Relaxed structures from a DFT study of interstitial H in amorphous In-Ga-Zn oxide (In:Ga:Zn = 1:1:2)

They can include metastable forms and reference structures, such as a clean host or a free molecule. Learned potentials proposed many of the starting structures, and made any amorphous part.

A periodic cell (Ga18HIn18O90Zn36, charge +1), relaxed in r2SCAN:
163
Lattice="12.6079 0 0 0 12.6079 0 0 0 12.6079" pbc="T T T"
O 1.653 6.208 0.026
O 5.104 9.904 0.109
O 3.288 12.012 0.054
O 9.934 0.063 0.166
O 10.92 9.606 0.215
Zn 9.213 10.885 0.195
Zn 5.359 12.059 0.174
O 11.546 6.848 0.298
O 8.14 9.31 0.425
O 1.46 10.042 0.419
O 2.549 3.276 0.749
In 9.587 7.689 0.683
O 7.238 11.988 0.777
Zn 11.756 0.408 0.993
In 2.573 1.11 0.974
O 7.94 6.09 0.999
Ga 6.238 6.708 1.005
Zn 3.025 6.779 1.244
Ga 12.439 9.851 1.245
Zn 3.446 10.253 1.248
Ga 8.478 0.654 1.294
O 8.148 2.45 1.367
Ga 10.705 3.819 1.447
O 12.493 4.461 1.412
Ga 0.271 6.273 1.409
Zn 6.657 10.121 1.533
O 4.564 1.497 1.669
In 4.605 3.654 1.699
O 4.669 5.839 1.652
O 11.351 2.125 1.819
O 12.056 11.418 2.123
O 6.214 8.056 2.248
O 3.295 8.47 2.295
O 12.54 8.527 2.507
O 4.703 11.195 2.593
O 1.379 1.153 2.733
In 0.984 3.203 2.655
O 9.865 4.811 2.681
Zn 8 5.127 2.72
O 1.606 6.343 2.723
O 9.579 8.086 2.712
O 9.364 0.209 2.849
Ga 4.912 0.362 3.123
O 6.271 3.981 3.114
Zn 7.376 2.351 3.235
Ga 4.705 7.751 3.289
O 2.998 3.613 3.42
Zn 1.643 8.275 3.407
O 7.321 10.317 3.421
O 6.6 0.679 3.725
In 10.572 1.697 3.748
Ga 11.057 8.293 3.745
In 7.763 8.333 3.806
Ga 12.128 11.239 3.949
Zn 8.132 11.961 4.018
O 12.024 3.4 4.144
Zn 2.58 5.37 4.104
Zn 10.797 5.037 4.31
O 7.464 6.245 4.335
Ga 1.742 0.42 4.449
O 3.608 0.639 4.419
O 8.87 2.682 4.413
O 11.713 6.741 4.428
Zn 5.552 10.626 4.354
O 4.245 6.37 4.547
O 1.316 11.221 4.523
O 11.781 0.267 4.695
O 5.368 8.733 4.696
O 11.235 9.838 4.753
In 5.867 4.966 4.946
Zn 3.506 2.466 5.029
O 1.864 8.274 5.309
O 8.986 8.279 5.493
O 1.603 1.874 5.748
O 1.428 4.983 5.714
O 8.95 11.71 5.811
O 4.567 3.733 6.05
In 0.481 6.855 5.966
O 5.661 11.59 5.994
In 0.028 3.242 6.091
O 10.055 4.912 6.107
Zn 1.795 10.161 6.138
Zn 9.797 9.888 6.229
In 8.563 6.433 6.269
In 4.236 7.98 6.267
Zn 10.655 12.601 6.292
In 8.842 3.108 6.406
O 10.767 1.956 6.532
O 7.203 4.706 6.646
Zn 7.282 12.37 6.671
Zn 3.092 4.797 6.85
O 3.648 9.869 6.871
Ga 4.177 11.9 7.037
O 4.149 1.182 7.236
O 7.349 1.66 7.189
Zn 5.559 2.44 7.343
O 2.158 11.984 7.274
O 6.163 7.899 7.426
O 3.235 6.627 7.472
O 11.823 6.912 7.556
O 11.065 11.309 7.727
In 2.192 1.468 7.877
O 12.143 3.833 8.033
Zn 10.719 5.288 8.073
O 9.19 9.36 8.12
O 1.136 9.573 8.085
H 5.996 7.301 8.188
Zn 7.199 9.378 8.154
O 2.455 3.663 8.276
O 8.899 6.308 8.377
O 7.565 11.37 8.402
O 9.114 3.4 8.53
In 11.005 2.037 8.62
Zn 0.369 7.951 8.698
In 0.37 11.494 8.701
O 0.315 1.027 8.799
In 7.298 4.774 8.785
Ga 9.444 11.219 8.807
In 3.095 9.94 8.918
O 4.562 11.469 8.858
Zn 7.998 1.769 9.053
Zn 0.934 4.623 9.111
Zn 9.892 7.844 9.131
O 9.591 0.497 9.18
O 5.752 3.067 9.265
O 5.506 5.893 9.393
In 3.405 6.504 9.544
Zn 3.825 3.256 9.672
O 1.245 6.455 9.726
Zn 6.273 11.555 9.799
O 2.743 1.687 10.114
O 11.614 8.342 10.066
O 6.475 9.502 10.145
O 2.192 11.392 10.147
O 11.058 5.371 10.192
O 3.711 8.454 10.23
Zn 3.709 0.038 10.326
O 9.486 10.547 10.606
Zn 0.781 1.652 10.713
O 11.279 2.115 10.729
O 12.347 11.195 10.759
O 3.554 4.842 10.91
O 7.556 4.848 10.896
O 5.527 0.27 11.014
O 7.978 1.91 11.005
O 0.718 3.777 11.022
Zn 9.261 5.69 11.043
Ga 11.177 9.847 11.006
Zn 9.69 0.93 11.106
Zn 6.024 2.127 11.098
Zn 12.309 6.757 11.094
O 9.224 7.581 11.137
Zn 8.076 9.112 11.076
Ga 11.433 3.869 11.188
Ga 5.649 5.229 11.161
Ga 5.197 8.76 11.291
Ga 1.399 11.43 11.804
O 5.579 7.016 11.921
Ga 2.092 4.496 12.051
Zn 7.988 3.445 12.316
O 5.664 3.708 12.334
O 0.804 0.565 12.404
O 10.026 4.121 12.37

A periodic cell (Ga18HIn18O90Zn36, charge +1), relaxed in HSE06:
163
Lattice="12.6079 0 0 0 12.6079 0 0 0 12.6079" pbc="T T T"
O 1.675 6.171 0.026
O 5.109 9.901 0.113
O 3.288 12.027 0.078
O 9.924 0.074 0.163
O 10.953 9.606 0.21
Zn 9.279 10.877 0.218
Zn 5.349 12.062 0.154
O 11.565 6.848 0.317
O 8.178 9.324 0.446
O 1.469 10.063 0.43
O 2.587 3.26 0.713
In 9.595 7.681 0.69
O 7.211 11.995 0.785
Zn 11.757 0.417 0.99
In 2.578 1.121 0.98
O 7.934 6.106 1.012
Ga 6.227 6.7 1.014
Ga 8.46 0.648 1.284
Zn 3.027 6.771 1.259
Ga 12.455 9.88 1.252
Zn 3.461 10.259 1.266
O 8.134 2.44 1.361
Ga 10.703 3.803 1.445
O 12.501 4.418 1.414
Ga 0.292 6.214 1.376
Zn 6.676 10.132 1.53
O 4.666 5.808 1.622
O 4.553 1.509 1.692
In 4.614 3.646 1.668
O 11.34 2.116 1.841
O 12.046 11.436 2.127
O 6.203 8.035 2.267
O 3.299 8.459 2.307
O 12.543 8.606 2.548
O 4.684 11.199 2.625
O 1.389 1.149 2.736
In 0.954 3.176 2.682
O 9.86 4.784 2.678
Zn 7.999 5.125 2.718
O 1.578 6.361 2.714
O 9.585 8.076 2.714
O 9.34 0.208 2.838
Ga 4.908 0.363 3.13
O 6.257 3.969 3.113
Zn 7.371 2.34 3.238
Ga 4.701 7.762 3.314
O 2.946 3.626 3.394
Zn 1.641 8.284 3.409
O 7.313 10.293 3.427
O 6.592 0.67 3.731
In 10.544 1.686 3.746
Ga 11.069 8.313 3.729
In 7.769 8.316 3.79
Ga 12.107 11.246 3.954
Zn 8.123 11.949 4.011
Zn 2.57 5.385 4.086
O 12.013 3.393 4.159
Zn 10.792 5.038 4.302
O 7.454 6.235 4.33
O 3.607 0.66 4.422
O 8.863 2.669 4.424
O 11.684 6.755 4.428
Zn 5.551 10.619 4.369
Ga 1.756 0.414 4.451
O 4.248 6.362 4.538
O 1.286 11.237 4.548
O 11.732 0.265 4.692
O 5.344 8.732 4.722
O 11.193 9.852 4.747
In 5.862 4.962 4.93
Zn 3.475 2.497 4.985
O 1.824 8.269 5.317
O 8.906 8.277 5.517
O 1.591 1.868 5.746
O 1.42 4.988 5.703
O 8.931 11.709 5.815
In 0.458 6.844 5.942
O 4.559 3.73 6.02
O 5.644 11.592 6.007
In 0.026 3.23 6.091
O 10.031 4.919 6.095
Zn 9.751 9.883 6.211
Zn 1.789 10.148 6.152
In 8.545 6.422 6.265
In 4.261 7.984 6.304
Zn 10.639 12.596 6.301
In 8.842 3.11 6.405
O 10.762 1.957 6.545
O 7.188 4.715 6.641
Zn 7.27 12.367 6.687
Zn 3.087 4.801 6.836
O 3.633 9.85 6.895
Ga 4.172 11.896 7.058
O 7.351 1.668 7.179
O 4.152 1.17 7.287
Zn 5.557 2.438 7.321
O 2.168 11.983 7.284
O 3.276 6.616 7.478
O 6.154 7.908 7.465
O 11.848 6.9 7.552
O 11.077 11.334 7.752
In 2.193 1.468 7.867
O 12.142 3.828 8.018
Zn 10.716 5.284 8.053
O 9.2 9.371 8.125
O 1.135 9.585 8.113
H 5.989 7.303 8.217
Zn 7.213 9.376 8.177
O 2.444 3.66 8.251
O 8.902 6.31 8.369
O 7.577 11.374 8.419
O 9.109 3.414 8.513
In 11.018 2.03 8.613
Zn 0.373 7.948 8.699
In 0.378 11.502 8.711
O 0.326 1.028 8.79
In 7.293 4.777 8.773
Ga 9.457 11.224 8.812
In 3.086 9.94 8.933
O 4.566 11.44 8.864
Zn 8.02 1.779 9.037
Zn 0.933 4.628 9.101
Zn 9.899 7.849 9.123
O 9.598 0.507 9.175
O 5.754 3.084 9.244
O 5.521 5.903 9.395
In 3.418 6.511 9.543
Zn 3.823 3.268 9.638
O 1.265 6.457 9.722
Zn 6.271 11.536 9.807
O 2.749 1.696 10.091
O 11.618 8.339 10.067
O 11.068 5.368 10.192
O 3.729 8.454 10.223
O 6.499 9.496 10.175
O 2.209 11.399 10.157
Zn 3.719 0.055 10.286
O 9.516 10.549 10.607
Zn 0.797 1.656 10.706
O 11.283 2.122 10.708
O 12.378 11.185 10.759
O 3.563 4.845 10.882
O 7.565 4.849 10.877
O 5.526 0.276 11
O 7.981 1.917 10.992
O 0.721 3.778 11.016
Zn 9.265 5.693 11.012
Ga 11.202 9.847 11.002
Zn 9.692 0.942 11.1
Zn 6.033 2.133 11.063
Zn 12.302 6.758 11.089
Zn 8.108 9.128 11.101
Ga 11.44 3.865 11.179
Ga 5.666 5.235 11.153
O 9.24 7.58 11.158
Ga 5.206 8.756 11.297
Ga 1.425 11.444 11.813
O 5.59 7.015 11.925
Ga 2.117 4.476 12.026
Zn 7.994 3.441 12.307
O 5.676 3.712 12.313
O 0.815 0.573 12.404
O 10.044 4.107 12.369

A periodic cell (Ga18In18O90Zn36), relaxed in r2SCAN:
162
Lattice="12.6079 0 0 0 12.6079 0 0 0 12.6079" pbc="T T T"
O 9.859 0.104 0.105
Zn 7.825 3.635 0.106
O 1.66 6.216 0.09
O 5.112 9.824 0.15
O 3.289 11.97 0.101
O 10.954 9.636 0.169
Zn 5.342 11.965 0.223
O 11.582 6.837 0.275
O 8.146 9.307 0.326
O 1.488 9.985 0.417
In 9.739 7.836 0.61
O 2.511 3.247 0.831
O 7.251 11.961 0.765
Zn 11.689 0.391 0.931
O 7.684 5.523 0.905
In 2.543 1.067 1.002
Ga 6.157 6.492 0.964
Ga 12.458 9.817 1.234
Ga 8.479 0.631 1.346
Zn 3.003 6.763 1.314
Zn 3.441 10.205 1.285
Ga 10.749 3.836 1.427
O 12.517 4.496 1.476
Ga 0.27 6.328 1.458
Zn 6.703 10.031 1.479
O 8.089 2.39 1.556
O 4.548 1.472 1.684
O 4.59 5.754 1.695
O 11.325 2.115 1.786
In 4.564 3.61 1.805
O 12.117 11.414 2.069
O 6.236 7.882 2.185
O 3.308 8.445 2.357
O 12.49 8.435 2.455
O 9.548 8.004 2.622
O 4.678 11.168 2.626
In 1.048 3.232 2.694
O 9.878 4.804 2.665
O 1.394 1.171 2.768
Zn 7.996 4.971 2.767
O 1.609 6.317 2.801
O 9.411 0.159 2.865
Ga 4.889 0.336 3.143
O 6.213 3.897 3.244
Ga 4.74 7.72 3.313
Zn 7.349 2.282 3.408
Zn 1.595 8.261 3.418
O 7.34 10.265 3.359
O 3.03 3.611 3.523
O 6.6 0.572 3.715
In 10.571 1.709 3.735
In 7.746 8.278 3.744
Ga 10.937 8.27 3.793
Ga 12.185 11.267 3.896
Zn 8.152 11.906 4.008
O 12.074 3.366 4.147
Zn 2.61 5.378 4.2
Zn 10.878 4.973 4.256
O 7.524 6.205 4.281
O 8.901 2.728 4.449
O 11.668 6.729 4.445
Zn 5.599 10.62 4.364
Ga 1.752 0.451 4.483
O 3.625 0.658 4.457
O 1.354 11.244 4.522
O 4.288 6.387 4.616
O 11.823 0.285 4.651
O 5.497 8.699 4.682
O 11.24 9.886 4.655
In 5.899 4.969 5.029
Zn 3.57 2.452 5.189
O 1.71 8.334 5.297
O 9.233 8.251 5.264
O 1.608 1.878 5.795
O 1.41 5.01 5.78
O 8.95 11.758 5.799
In 0.438 6.868 5.983
O 5.714 11.594 6.005
In 0.006 3.23 6.127
O 10.177 4.819 6.089
In 8.8 6.389 6.056
Zn 9.803 9.962 6.103
Zn 1.865 10.139 6.122
O 4.565 3.811 6.174
Zn 10.709 12.596 6.249
In 4.495 7.948 6.4
O 10.792 1.929 6.52
In 8.843 3.087 6.485
O 7.259 4.889 6.688
Zn 7.304 12.508 6.722
O 3.727 9.816 6.861
O 7.298 1.798 7.05
Zn 3.082 4.879 6.95
Ga 4.221 11.945 7.017
O 4.154 1.238 7.205
O 2.23 11.963 7.263
O 6.396 7.822 7.39
Zn 5.581 2.494 7.497
O 3.169 6.743 7.503
O 11.782 6.971 7.595
O 11.129 11.355 7.707
In 2.203 1.467 7.908
Zn 7.241 9.401 8.039
O 9.256 9.454 7.953
O 12.17 3.774 8.072
O 1.195 9.57 8.102
Zn 10.637 5.12 8.15
O 9.033 6.506 8.184
O 2.463 3.662 8.323
O 7.564 11.337 8.36
O 9.377 3.438 8.536
In 6.974 6.07 8.472
In 10.963 1.918 8.633
Zn 10.251 7.953 8.623
Zn 0.466 7.949 8.714
In 0.413 11.481 8.697
O 0.336 1 8.809
Ga 9.46 11.266 8.77
O 4.599 11.508 8.838
In 3.164 9.947 8.901
Zn 0.918 4.547 9.173
O 9.594 0.447 9.258
O 5.145 5.751 9.337
O 5.681 2.92 9.462
Zn 7.758 3.147 9.5
In 3.25 6.541 9.628
Zn 3.77 3.242 9.763
O 1.152 6.417 9.759
Zn 6.317 11.515 9.783
O 11.612 8.363 10.014
O 6.484 9.435 10.138
O 2.718 1.642 10.153
O 11.011 5.326 10.176
O 2.246 11.37 10.16
Zn 3.752 0.035 10.328
O 7.448 5.025 10.341
O 3.692 8.477 10.281
O 9.463 10.461 10.539
Zn 0.742 1.612 10.736
O 12.391 11.171 10.743
O 11.276 2.076 10.76
O 3.465 4.805 10.99
Ga 5.6 5.085 11.029
Zn 9.172 5.586 10.996
Zn 12.162 6.738 11.049
Zn 8.118 8.939 10.957
Ga 11.178 9.865 10.959
O 5.57 0.162 11.068
Zn 9.513 1.083 11.074
O 0.685 3.761 11.087
O 7.982 2.271 11.239
Ga 11.392 3.831 11.179
O 9.224 7.444 11.242
Zn 6.038 1.999 11.256
Ga 5.223 8.694 11.31
Ga 1.434 11.389 11.809
O 5.599 6.906 11.856
Ga 2.034 4.486 12.144
O 5.692 3.705 12.345
O 0.804 0.514 12.417
O 10.013 4.145 12.377
Zn 9.052 10.964 12.582

A periodic cell (Ga18In18O90Zn36), relaxed in HSE06:
162
Lattice="12.6079 0 0 0 12.6079 0 0 0 12.6079" pbc="T T T"
O 9.852 0.129 0.103
Zn 7.764 3.607 0.121
O 1.712 6.149 0.078
O 3.3 11.978 0.115
O 10.992 9.663 0.163
O 5.125 9.822 0.155
Zn 5.343 11.963 0.196
O 11.653 6.886 0.298
O 8.191 9.331 0.356
O 1.498 10.013 0.431
In 9.808 7.888 0.641
O 2.527 3.212 0.807
O 7.244 11.969 0.763
Zn 11.692 0.405 0.923
O 7.642 5.471 0.919
In 2.551 1.06 1.008
Ga 6.139 6.463 0.982
Ga 12.475 9.872 1.247
Ga 8.473 0.629 1.349
Zn 3.011 6.762 1.321
Zn 3.458 10.21 1.301
Ga 10.729 3.808 1.428
O 12.519 4.425 1.446
Ga 0.319 6.218 1.391
Zn 6.726 10.044 1.475
O 8.089 2.383 1.569
O 4.536 1.474 1.712
O 4.573 5.711 1.677
O 11.309 2.103 1.812
In 4.549 3.593 1.807
O 12.11 11.458 2.081
O 6.225 7.846 2.206
O 3.312 8.43 2.367
O 12.476 8.583 2.538
O 9.563 8.01 2.637
In 1.018 3.188 2.697
O 9.884 4.799 2.655
O 4.65 11.168 2.664
O 1.408 1.155 2.771
Zn 7.998 4.951 2.773
O 1.563 6.343 2.779
O 9.391 0.152 2.864
Ga 4.881 0.331 3.159
O 6.184 3.868 3.259
Ga 4.736 7.723 3.337
Zn 7.339 2.265 3.424
Zn 1.584 8.279 3.412
O 7.324 10.237 3.365
O 2.975 3.625 3.494
O 6.59 0.555 3.72
In 10.551 1.691 3.738
In 7.75 8.256 3.727
Ga 10.968 8.309 3.779
Ga 12.161 11.272 3.905
Zn 8.14 11.887 4.001
O 12.068 3.367 4.153
Zn 2.586 5.396 4.173
Zn 10.87 4.979 4.253
O 7.512 6.188 4.271
O 8.905 2.723 4.446
Zn 5.589 10.602 4.379
Ga 1.759 0.439 4.49
O 3.619 0.676 4.467
O 11.627 6.752 4.457
O 1.323 11.251 4.544
O 4.281 6.373 4.602
O 11.791 0.287 4.656
O 5.481 8.685 4.708
O 11.187 9.915 4.674
In 5.886 4.966 5.018
Zn 3.53 2.487 5.14
O 9.152 8.249 5.288
O 1.671 8.326 5.298
O 1.596 1.875 5.791
O 1.4 5.024 5.763
O 8.934 11.764 5.799
In 8.77 6.382 6.05
In 0.411 6.861 5.96
O 5.692 11.592 6.014
In 0 3.219 6.122
O 4.549 3.804 6.141
O 10.142 4.824 6.077
Zn 9.738 9.959 6.085
Zn 1.859 10.122 6.135
Zn 10.699 12.588 6.259
In 4.519 7.955 6.433
O 10.792 1.928 6.531
In 8.852 3.076 6.477
O 7.226 4.914 6.685
Zn 7.292 12.504 6.724
Zn 3.075 4.885 6.93
O 3.712 9.796 6.881
O 7.297 1.805 6.996
Ga 4.215 11.942 7.037
O 4.158 1.222 7.256
O 2.234 11.966 7.269
O 6.395 7.835 7.424
Zn 5.585 2.49 7.46
O 3.213 6.734 7.508
O 11.805 6.98 7.59
O 11.141 11.389 7.741
In 2.205 1.471 7.894
O 9.273 9.473 7.958
O 12.165 3.783 8.05
Zn 10.612 5.109 8.149
Zn 7.268 9.401 8.06
O 1.196 9.585 8.126
O 9.03 6.514 8.17
O 2.454 3.662 8.296
O 7.577 11.342 8.37
O 9.377 3.43 8.517
In 6.979 6.078 8.471
In 10.968 1.916 8.629
Zn 10.278 7.959 8.561
Zn 0.473 7.953 8.721
In 0.425 11.496 8.7
O 0.347 1.009 8.798
Ga 9.471 11.28 8.779
O 4.604 11.472 8.842
In 3.157 9.941 8.913
Zn 0.918 4.557 9.153
O 9.596 0.461 9.262
O 5.698 2.937 9.426
O 5.168 5.78 9.353
Zn 7.769 3.18 9.506
In 3.268 6.543 9.622
Zn 3.784 3.246 9.712
O 1.177 6.425 9.753
Zn 6.318 11.484 9.785
O 11.602 8.367 10.007
O 2.734 1.648 10.126
O 11.017 5.326 10.179
O 6.518 9.416 10.173
O 2.264 11.372 10.165
Zn 3.763 0.043 10.288
O 7.46 5.047 10.341
O 3.712 8.473 10.277
O 9.484 10.464 10.545
Zn 0.761 1.614 10.723
O 11.285 2.087 10.741
O 12.42 11.166 10.735
O 3.483 4.793 10.949
Ga 11.2 9.873 10.95
O 5.572 0.161 11.049
Ga 5.612 5.091 11.028
Zn 12.142 6.751 11.033
Zn 8.155 8.931 11
Zn 9.517 1.112 11.07
O 0.7 3.755 11.066
Zn 9.178 5.579 11.052
Zn 6.039 2 11.201
O 7.979 2.287 11.236
Ga 11.414 3.833 11.17
O 9.245 7.429 11.326
Ga 5.235 8.685 11.319
Ga 1.457 11.4 11.809
O 5.597 6.902 11.878
Ga 2.081 4.435 12.106
O 5.672 3.693 12.318
O 0.82 0.52 12.41
O 10.046 4.142 12.372
Zn 9.075 10.985 12.572

A periodic cell (Ga18HIn18O90Zn36, charge +1), relaxed in r2SCAN:
163
Lattice="12.6079 0 0 0 12.6079 0 0 0 12.6079" pbc="T T T"
Zn 9.133 10.926 0.004
O 9.835 0.095 0.113
Zn 7.818 3.638 0.115
O 1.65 6.222 0.083
O 5.101 9.826 0.149
O 3.267 11.971 0.143
O 10.958 9.63 0.173
Zn 5.313 11.954 0.194
O 11.578 6.823 0.288
O 8.163 9.313 0.335
O 1.488 9.979 0.416
In 9.739 7.818 0.612
O 2.516 3.279 0.836
O 7.187 11.955 0.822
Zn 11.691 0.412 0.917
O 7.688 5.543 0.895
In 2.497 1.109 0.959
Ga 6.162 6.516 0.959
Ga 12.464 9.822 1.234
Ga 8.444 0.617 1.32
Zn 2.999 6.766 1.305
Zn 3.426 10.193 1.287
Ga 10.749 3.844 1.426
O 7.96 2.343 1.546
O 12.518 4.48 1.47
Ga 0.271 6.313 1.459
Zn 6.709 10.03 1.465
O 4.509 1.486 1.658
O 4.599 5.784 1.706
O 11.236 2.102 1.774
In 4.572 3.631 1.805
O 12.08 11.42 2.057
O 6.251 7.907 2.182
O 3.309 8.441 2.36
O 12.49 8.453 2.469
O 9.539 8.015 2.626
O 1.36 1.207 2.747
In 1.083 3.28 2.716
O 9.869 4.81 2.66
O 4.658 11.154 2.655
Zn 7.99 5.008 2.763
O 1.607 6.306 2.799
O 9.327 0.218 2.896
Ga 4.678 0.328 3.085
O 6.217 3.921 3.237
Ga 4.748 7.719 3.304
Zn 7.376 2.321 3.409
Zn 1.598 8.255 3.417
O 7.357 10.269 3.37
O 3.052 3.628 3.538
In 10.584 1.727 3.749
In 7.744 8.265 3.767
Ga 10.941 8.268 3.781
O 6.347 0.729 3.861
Ga 12.192 11.248 3.879
Zn 8.49 11.619 4.021
O 12.073 3.379 4.137
Zn 10.869 4.985 4.25
Zn 2.624 5.398 4.216
O 7.531 6.204 4.298
O 8.908 2.737 4.45
Zn 5.607 10.613 4.361
Ga 1.642 0.483 4.484
O 3.526 0.651 4.468
O 11.665 6.736 4.451
O 1.344 11.247 4.508
O 11.848 0.284 4.633
O 4.3 6.405 4.623
O 11.204 9.9 4.634
O 5.527 8.703 4.674
H 6.187 0.492 4.807
In 5.902 4.968 5.035
Zn 3.54 2.453 5.217
O 1.717 8.342 5.296
O 9.233 8.253 5.288
O 1.561 1.903 5.801
O 1.409 5.027 5.782
O 9.025 11.706 5.85
O 5.743 11.78 5.897
In 0.437 6.885 5.99
In 12.59 3.278 6.129
O 10.198 4.806 6.096
In 8.821 6.383 6.069
Zn 1.888 10.152 6.101
O 4.564 3.824 6.175
Zn 9.91 9.896 6.201
Zn 10.784 12.587 6.275
In 4.508 7.958 6.39
O 10.792 1.919 6.512
In 8.837 3.084 6.488
O 7.274 4.87 6.687
O 3.786 9.873 6.799
Zn 7.412 12.469 6.804
O 7.271 1.768 6.926
Zn 3.087 4.897 6.952
Ga 4.227 11.988 6.965
O 4.13 1.277 7.157
O 2.234 11.974 7.258
O 6.401 7.806 7.396
Zn 5.593 2.49 7.487
O 3.18 6.766 7.496
O 11.788 6.973 7.607
O 11.162 11.3 7.701
In 2.183 1.487 7.898
O 9.288 9.409 8.017
O 12.162 3.765 8.09
Zn 7.282 9.344 8.081
O 1.244 9.56 8.089
Zn 10.636 5.11 8.166
O 9.033 6.479 8.198
O 2.463 3.675 8.317
O 7.592 11.293 8.372
O 9.36 3.414 8.537
In 6.972 6.043 8.47
In 10.962 1.915 8.631
Zn 10.255 7.893 8.715
Zn 0.486 7.951 8.712
In 0.451 11.466 8.696
O 0.329 0.985 8.807
Ga 9.497 11.232 8.793
O 4.636 11.546 8.777
In 3.209 9.971 8.859
O 9.602 0.423 9.24
Zn 0.919 4.549 9.175
O 5.143 5.726 9.332
O 5.696 2.892 9.446
Zn 7.76 3.169 9.54
In 3.26 6.551 9.618
Zn 3.785 3.26 9.743
O 1.168 6.413 9.759
Zn 6.326 11.51 9.779
O 11.655 8.343 10.039
O 2.72 1.659 10.136
O 6.494 9.446 10.145
O 11.011 5.328 10.189
O 3.715 8.494 10.242
O 2.295 11.37 10.156
Zn 3.771 0.066 10.256
O 7.443 5.03 10.363
O 9.501 10.458 10.56
Zn 0.735 1.613 10.718
O 12.432 11.151 10.736
O 11.262 2.068 10.759
O 3.469 4.812 10.988
Ga 5.59 5.098 11.043
Zn 9.171 5.592 11.016
Zn 8.13 8.956 10.967
Ga 11.218 9.848 10.964
O 5.564 0.158 11.051
Zn 9.506 1.065 11.06
O 0.678 3.754 11.088
Zn 12.203 6.72 11.069
Ga 11.381 3.823 11.181
O 9.237 7.457 11.226
Zn 6.034 1.998 11.263
O 7.98 2.256 11.257
Ga 5.22 8.704 11.305
Ga 1.471 11.385 11.804
O 5.592 6.918 11.854
Ga 2.032 4.493 12.13
O 5.687 3.71 12.348
O 0.79 0.513 12.393
O 9.996 4.141 12.38

A periodic cell (Ga18HIn18O90Zn36, charge +1), relaxed in HSE06:
163
Lattice="12.6079 0 0 0 12.6079 0 0 0 12.6079" pbc="T T T"
Zn 9.222 10.936 0.004
O 9.824 0.124 0.117
Zn 7.76 3.61 0.128
O 1.699 6.159 0.071
O 11.004 9.653 0.161
O 5.117 9.824 0.152
O 3.272 11.981 0.155
Zn 5.305 11.965 0.174
O 11.65 6.875 0.31
O 8.223 9.361 0.371
O 1.502 10.004 0.425
In 9.806 7.863 0.644
O 2.526 3.245 0.812
O 7.147 11.985 0.848
Zn 11.697 0.432 0.914
O 7.644 5.487 0.91
In 2.498 1.101 0.967
Ga 6.141 6.483 0.976
Ga 12.486 9.877 1.245
Ga 8.427 0.613 1.325
Zn 3.007 6.766 1.312
Zn 3.448 10.194 1.298
Ga 10.73 3.821 1.428
O 12.519 4.414 1.449
Ga 0.319 6.209 1.397
Zn 6.739 10.062 1.459
O 7.969 2.341 1.565
O 4.492 1.485 1.685
O 4.579 5.738 1.687
O 11.226 2.095 1.799
In 4.553 3.613 1.808
O 12.07 11.463 2.062
O 6.241 7.868 2.2
O 3.315 8.428 2.368
O 9.552 8.013 2.639
O 12.48 8.607 2.553
O 1.363 1.187 2.747
In 1.052 3.235 2.722
O 9.872 4.8 2.656
O 4.63 11.15 2.692
Zn 7.989 4.985 2.768
O 1.565 6.335 2.78
O 9.304 0.211 2.898
Ga 4.671 0.321 3.098
O 6.186 3.891 3.252
Ga 4.747 7.726 3.327
Zn 7.357 2.301 3.423
Zn 1.589 8.276 3.412
O 7.349 10.244 3.378
O 2.999 3.635 3.513
In 7.745 8.243 3.75
In 10.559 1.715 3.751
Ga 10.964 8.308 3.769
O 6.332 0.708 3.879
Ga 12.162 11.255 3.882
Zn 8.483 11.603 4.019
O 12.064 3.378 4.145
Zn 10.866 4.993 4.246
Zn 2.605 5.412 4.186
O 7.518 6.187 4.288
Zn 5.605 10.599 4.374
Ga 1.643 0.47 4.49
O 3.514 0.663 4.47
O 8.902 2.725 4.453
O 11.626 6.761 4.459
O 1.305 11.252 4.531
O 11.812 0.288 4.632
O 4.294 6.396 4.611
O 11.133 9.938 4.639
O 5.517 8.692 4.697
H 6.169 0.459 4.818
In 5.888 4.967 5.024
Zn 3.51 2.473 5.186
O 9.155 8.248 5.31
O 1.681 8.335 5.297
O 1.546 1.897 5.798
O 1.399 5.037 5.763
O 9.005 11.715 5.853
O 5.728 11.78 5.905
In 0.415 6.875 5.962
In 12.583 3.265 6.125
O 4.549 3.819 6.143
O 10.165 4.812 6.082
In 8.791 6.373 6.061
Zn 1.881 10.136 6.112
Zn 9.836 9.895 6.183
Zn 10.773 12.58 6.281
In 4.531 7.965 6.419
O 10.791 1.919 6.524
In 8.844 3.076 6.483
O 7.245 4.89 6.684
O 3.774 9.857 6.814
Zn 7.401 12.47 6.818
O 7.278 1.776 6.915
Zn 3.078 4.904 6.931
Ga 4.221 11.986 6.979
O 4.129 1.266 7.182
O 2.239 11.977 7.264
O 6.4 7.818 7.428
Zn 5.593 2.49 7.455
O 3.221 6.76 7.499
O 11.818 6.981 7.597
O 11.173 11.333 7.732
In 2.184 1.491 7.885
O 9.303 9.427 8.021
O 12.158 3.774 8.069
Zn 7.304 9.343 8.108
O 1.248 9.575 8.11
Zn 10.61 5.094 8.165
O 9.032 6.487 8.182
O 2.453 3.676 8.288
O 7.608 11.299 8.388
O 9.362 3.409 8.522
In 6.977 6.051 8.468
In 10.968 1.913 8.628
Zn 10.292 7.9 8.634
Zn 0.502 7.952 8.716
In 0.463 11.481 8.695
O 0.338 0.994 8.795
Ga 9.513 11.246 8.802
O 4.644 11.517 8.773
In 3.206 9.968 8.867
O 9.609 0.436 9.247
Zn 0.92 4.559 9.156
O 5.165 5.752 9.344
O 5.706 2.907 9.413
Zn 7.768 3.191 9.538
In 3.281 6.555 9.611
Zn 3.793 3.266 9.697
O 1.196 6.419 9.753
Zn 6.327 11.482 9.785
O 11.647 8.336 10.025
O 2.733 1.663 10.102
Zn 3.782 0.073 10.218
O 11.018 5.329 10.191
O 3.74 8.492 10.233
O 6.53 9.428 10.18
O 2.316 11.372 10.16
O 7.455 5.047 10.356
O 9.536 10.457 10.562
Zn 0.752 1.616 10.704
O 11.27 2.08 10.742
O 12.466 11.14 10.725
O 3.484 4.801 10.948
Ga 11.25 9.845 10.945
O 5.564 0.158 11.033
Ga 5.604 5.101 11.039
Zn 8.169 8.963 11.017
Zn 9.508 1.094 11.059
O 0.691 3.75 11.068
Zn 9.176 5.589 11.06
Zn 12.192 6.726 11.053
Zn 6.033 1.999 11.212
Ga 11.4 3.826 11.172
O 7.976 2.27 11.252
O 9.241 7.442 11.322
Ga 5.234 8.694 11.312
Ga 1.495 11.394 11.801
O 5.589 6.911 11.873
Ga 2.076 4.447 12.094
O 5.666 3.697 12.32
O 0.804 0.518 12.384
O 10.028 4.14 12.375
